Relaxed structures from a DFT study of O at the Σ3 (110) twist grain boundary in bcc Mo

They can include metastable forms and reference structures, such as a clean host or a free molecule. Learned potentials proposed many of the starting structures, and made any amorphous part.

A bicrystal and its third vector (Mo156O), relaxed in r2SCAN:
157
Lattice="7.7178 5.4573 0.0036 -7.7178 5.4573 -0.0008 -1.2856 -1.0226 29.1641" pbc="T T T"
Mo -3.864 4.101 0.009
Mo 3.855 4.1 0.012
Mo -3.862 6.828 0.012
Mo 3.855 6.829 0.012
Mo -1.282 2.275 0.071
Mo 1.273 3.154 0.079
Mo -1.282 5.005 0.07
Mo 6.435 5.004 0.074
Mo -6.446 5.881 0.081
Mo 1.272 5.883 0.082
Mo -1.282 7.732 0.075
Mo 1.272 8.61 0.08
Mo -0.007 1.352 2.286
Mo 2.567 2.267 2.275
Mo -2.58 3.172 2.27
Mo -0.007 4.081 2.286
Mo -5.151 4.994 2.27
Mo 2.568 4.994 2.275
Mo -2.581 5.901 2.274
Mo 5.139 5.901 2.274
Mo -0.007 6.809 2.286
Mo 2.568 7.723 2.276
Mo -2.579 8.63 2.272
Mo -0.006 9.537 2.287
Mo -1.298 2.266 4.499
Mo 1.277 3.17 4.501
Mo -3.867 4.082 4.495
Mo 3.848 4.084 4.497
Mo -1.297 4.994 4.498
Mo 6.418 4.995 4.501
Mo -6.439 5.899 4.5
Mo 1.278 5.899 4.501
Mo -3.869 6.811 4.493
Mo 3.849 6.811 4.496
Mo -1.299 7.722 4.502
Mo 1.277 8.628 4.501
Mo -0.013 1.352 6.73
Mo 2.564 2.264 6.732
Mo -2.59 3.17 6.726
Mo -0.013 4.083 6.731
Mo -5.155 4.992 6.727
Mo 2.562 4.992 6.73
Mo -2.589 5.898 6.732
Mo 5.129 5.901 6.732
Mo -0.013 6.811 6.732
Mo 2.562 7.722 6.732
Mo -2.589 8.627 6.729
Mo -0.012 9.54 6.73
Mo -1.304 2.265 8.957
Mo 1.27 3.167 8.955
Mo -3.872 4.086 8.959
Mo 3.842 4.084 8.966
Mo -1.305 4.996 8.954
Mo 6.408 4.985 8.954
Mo -6.444 5.895 8.957
Mo 1.271 5.903 8.958
Mo -3.871 6.812 8.963
Mo 3.841 6.809 8.968
Mo -1.307 7.725 8.958
Mo 1.271 8.629 8.96
Mo -0.032 1.33 11.148
Mo 2.557 2.257 11.187
Mo -2.588 3.173 11.182
Mo -0.011 4.087 11.181
Mo -5.157 4.991 11.187
Mo 2.552 4.993 11.18
Mo -2.59 5.903 11.193
Mo 5.125 5.896 11.19
Mo -0.023 6.824 11.173
Mo 2.567 7.733 11.188
Mo -2.594 8.636 11.204
Mo -0.016 9.541 11.181
Mo 1.194 3.024 13.301
Mo -1.294 2.256 13.38
Mo -1.288 5.014 13.396
Mo 6.425 5.004 13.397
Mo -6.442 5.864 13.396
Mo 1.252 5.976 13.356
Mo -1.297 7.748 13.404
Mo 1.271 8.62 13.401
Mo -3.853 4.086 13.47
Mo 3.865 4.092 13.473
Mo -3.863 6.806 13.468
Mo 3.872 6.85 13.46
O 1.945 4.398 14.587
Mo 0.019 1.337 15.714
Mo 0.007 4.082 15.711
Mo 0 6.838 15.724
Mo 0.008 9.533 15.713
Mo -2.548 2.266 15.775
Mo -5.119 3.153 15.78
Mo -2.552 4.981 15.785
Mo 5.164 4.99 15.788
Mo -5.122 5.854 15.79
Mo 2.62 5.965 15.832
Mo -2.552 7.691 15.798
Mo 2.676 3.014 15.88
Mo -1.256 0.427 17.99
Mo 1.313 2.24 17.997
Mo -1.252 3.16 17.976
Mo -3.832 4.065 18
Mo 3.882 4.069 18.002
Mo -6.41 4.972 17.994
Mo 1.319 4.974 18.003
Mo -1.254 5.876 17.995
Mo -3.817 6.769 18.034
Mo 3.894 6.808 18.011
Mo 1.302 7.714 17.997
Mo -1.259 8.61 18
Mo 0.02 1.335 20.218
Mo -2.541 2.248 20.22
Mo 2.599 3.149 20.226
Mo -5.12 3.152 20.219
Mo 0.025 4.064 20.215
Mo -2.537 4.966 20.228
Mo 5.175 4.977 20.225
Mo -5.121 5.877 20.224
Mo 2.599 5.883 20.224
Mo 0.026 6.789 20.214
Mo -2.543 7.704 20.221
Mo 0.022 9.523 20.219
Mo -1.263 0.421 22.455
Mo -3.836 1.336 22.452
Mo 1.304 2.239 22.453
Mo -1.262 3.149 22.458
Mo -3.837 4.065 22.453
Mo 3.882 4.064 22.455
Mo -6.414 4.968 22.454
Mo 1.304 4.968 22.455
Mo -1.263 5.881 22.459
Mo -3.836 6.791 22.456
Mo 1.305 7.698 22.453
Mo -1.261 8.607 22.461
Mo 0.017 1.333 24.682
Mo -2.554 2.238 24.675
Mo -5.129 3.153 24.667
Mo 2.589 3.153 24.669
Mo -7.702 4.061 24.674
Mo 0.017 4.063 24.681
Mo -2.553 4.967 24.68
Mo 5.164 4.967 24.68
Mo -5.13 5.881 24.669
Mo 2.588 5.881 24.669
Mo 0.016 6.79 24.682
Mo -2.554 7.696 24.678
Mo -1.275 0.402 26.938
Mo -3.855 1.347 26.871
Mo 1.305 2.232 26.882
Mo -1.276 3.131 26.94
Mo -3.855 4.074 26.871
Mo 3.862 4.075 26.873
Mo -6.412 4.962 26.884
Mo 1.306 4.96 26.883
Mo -1.275 5.86 26.942
Mo -3.856 6.803 26.873
Mo 1.305 7.691 26.882
Mo -1.276 8.588 26.943
